Relaxed structures from a DFT study of SiH3(NiPr2) adsorbed on Ge(100)-(2×1), with one H on each dimer atom

They can include metastable forms and reference structures, such as a clean host or a free molecule. Learned potentials proposed many of the starting structures, and made any amorphous part.

A slab (C6Ge56H41NSi), relaxed in r2SCAN+rVV10 with the first 32 atoms held:
105
Lattice="11.3135 0 0 0 11.3135 0 0 0 32" pbc="T T F"
H 3.677 0.849 5.007
H 9.331 0.846 5
H 4.808 1.98 5.007
H 10.467 1.982 5
H 0.846 3.674 5
H 6.505 3.677 5.007
H 1.982 4.811 5
H 7.637 4.808 5.007
H 3.674 6.503 5
H 9.334 6.505 5.007
H 4.811 7.639 5
H 10.465 7.637 5.007
H 0.849 9.334 5.007
H 6.503 9.331 5
H 1.98 10.465 5.007
H 7.639 10.467 5
Ge 2.828 0 5.937
Ge 8.485 0 5.937
Ge 0 2.828 5.937
Ge 5.657 2.828 5.937
Ge 2.828 5.657 5.937
Ge 8.485 5.657 5.937
Ge 0 8.485 5.937
Ge 5.657 8.485 5.937
Ge 1.414 1.414 7.352
Ge 7.071 1.414 7.352
Ge 4.243 4.243 7.352
Ge 9.899 4.243 7.352
Ge 1.414 7.071 7.352
Ge 7.071 7.071 7.352
Ge 4.243 9.899 7.352
Ge 9.899 9.899 7.352
Ge 11.291 0.022 8.758
Ge 8.508 2.806 8.755
Ge 2.807 2.851 8.76
Ge 0.023 5.635 8.758
Ge 5.634 5.679 8.758
Ge 2.85 8.462 8.756
Ge 8.463 8.507 8.759
Ge 5.678 11.293 8.758
Ge 4.243 1.415 10.087
Ge 7.073 4.242 10.08
Ge 9.902 7.071 10.085
Ge 1.414 9.896 10.081
Ge 9.901 1.417 10.252
Ge 1.414 4.244 10.256
Ge 4.238 7.069 10.252
Ge 7.07 9.901 10.254
Ge 5.661 2.832 11.444
Ge 8.487 5.654 11.442
Ge 0.003 8.484 11.448
Ge 2.826 11.309 11.443
Ge 8.488 0.004 11.71
Ge -0.001 2.83 11.716
Ge 2.826 5.657 11.72
Ge 5.652 8.484 11.707
Ge 1.496 1.329 12.999
Ge 6.992 1.499 13.001
Ge 4.325 4.159 13.002
Ge 9.815 4.326 13.008
Ge 7.149 6.989 12.989
Ge 1.331 7.154 13.015
Ge 9.983 9.823 12.998
Ge 4.157 9.976 12.999
Ge 5.128 0.526 14.248
Ge 3.366 2.287 14.243
Ge 9.003 7.965 14.248
Ge 7.952 3.362 14.268
Ge 6.189 5.13 14.257
Ge 10.765 6.202 14.259
Ge 2.297 9.018 14.271
Ge 0.53 10.784 14.265
H 5.5 0.152 15.696
H 3.024 2.647 15.693
H 8.329 2.985 15.712
H 5.822 5.535 15.695
H 11.097 5.858 15.72
H 8.624 8.337 15.692
H 2.677 8.644 15.715
H 0.144 11.162 15.706
H 2.41 5.215 16.03
H 0.719 3.575 16.651
H 5.228 2.815 16.829
Si 1.738 4.528 17.166
H 4.341 5.043 17.387
H 1.615 1.33 17.459
H 3.349 1.019 17.578
C 5.386 3.244 17.821
H 6.366 3.725 17.834
H 0.999 5.573 17.937
N 2.945 3.683 18.049
C 2.453 1.25 18.155
C 4.293 4.259 18.152
H 5.408 2.426 18.545
H 2.251 0.415 18.831
C 2.628 2.552 18.935
H 0.509 2.954 19.192
C 4.543 4.926 19.505
H 5.522 5.41 19.52
H 3.483 2.426 19.607
H 3.782 5.681 19.708
C 1.407 2.839 19.806
H 4.525 4.197 20.318
H 1.546 3.756 20.381
H 1.224 2.016 20.499

A slab (C6Ge56H41NSi), relaxed in r2SCAN+rVV10 with the first 32 atoms held:
105
Lattice="11.3135 0 0 0 11.3135 0 0 0 32" pbc="T T F"
H 3.677 0.849 5.007
H 9.331 0.846 5
H 4.808 1.98 5.007
H 10.467 1.982 5
H 0.846 3.674 5
H 6.505 3.677 5.007
H 1.982 4.811 5
H 7.637 4.808 5.007
H 3.674 6.503 5
H 9.334 6.505 5.007
H 4.811 7.639 5
H 10.465 7.637 5.007
H 0.849 9.334 5.007
H 6.503 9.331 5
H 1.98 10.465 5.007
H 7.639 10.467 5
Ge 2.828 0 5.937
Ge 8.485 0 5.937
Ge 0 2.828 5.937
Ge 5.657 2.828 5.937
Ge 2.828 5.657 5.937
Ge 8.485 5.657 5.937
Ge 0 8.485 5.937
Ge 5.657 8.485 5.937
Ge 1.414 1.414 7.352
Ge 7.071 1.414 7.352
Ge 4.243 4.243 7.352
Ge 9.899 4.243 7.352
Ge 1.414 7.071 7.352
Ge 7.071 7.071 7.352
Ge 4.243 9.899 7.352
Ge 9.899 9.899 7.352
Ge 11.292 0.021 8.759
Ge 8.506 2.807 8.758
Ge 2.806 2.85 8.758
Ge 0.023 5.634 8.756
Ge 5.635 5.68 8.759
Ge 2.851 8.462 8.758
Ge 8.463 8.507 8.758
Ge 5.679 11.291 8.756
Ge 4.242 1.411 10.081
Ge 7.07 4.244 10.085
Ge 9.902 7.071 10.08
Ge 1.417 9.898 10.084
Ge 9.899 1.415 10.253
Ge 1.414 4.244 10.253
Ge 4.242 7.072 10.256
Ge 7.069 9.9 10.253
Ge 5.651 2.828 11.442
Ge 8.491 5.657 11.442
Ge 0.001 8.483 11.444
Ge 2.833 11.308 11.447
Ge 8.482 0.001 11.71
Ge -0.001 2.83 11.712
Ge 2.826 5.657 11.715
Ge 5.657 8.486 11.716
Ge 1.497 1.331 12.994
Ge 6.987 1.5 12.997
Ge 4.32 4.16 13.002
Ge 9.818 4.326 13.005
Ge 7.155 6.986 12.996
Ge 1.329 7.152 13.006
Ge 9.979 9.817 12.995
Ge 4.164 9.981 13.015
Ge 6.187 5.124 14.246
Ge 5.126 0.542 14.262
Ge 3.353 2.296 14.26
Ge 7.95 3.361 14.258
Ge 10.779 6.189 14.268
Ge 9.016 7.957 14.257
Ge 2.288 9.021 14.26
Ge 0.525 10.787 14.253
H 5.512 0.19 15.709
H 2.957 2.647 15.703
H 8.325 2.977 15.7
H 5.819 5.532 15.677
H 11.154 5.815 15.713
H 8.648 8.352 15.698
H 2.642 8.654 15.712
H 0.149 11.164 15.698
H 5.862 7.907 16.019
H 3.371 5.102 16.69
H 5.093 9.344 16.707
C 5.589 8.403 16.953
H 7.777 6.367 17.064
H 3.771 7.332 17.183
H 5.17 3.645 17.442
H 6.509 8.65 17.49
H 7.516 4.7 17.59
Si 4.3 4.796 17.808
C 4.663 7.525 17.79
C 7.677 5.723 17.939
N 5.243 6.206 18.076
H 8.618 5.747 18.494
C 6.513 6.178 18.819
H 3.707 9.19 18.798
H 3.472 4.345 18.967
H 6.717 7.204 19.14
C 4.204 8.252 19.054
H 3.505 7.634 19.621
H 5.048 8.494 19.703
H 6.226 4.272 19.823
C 6.412 5.32 20.078
H 7.344 5.355 20.645
H 5.598 5.663 20.719
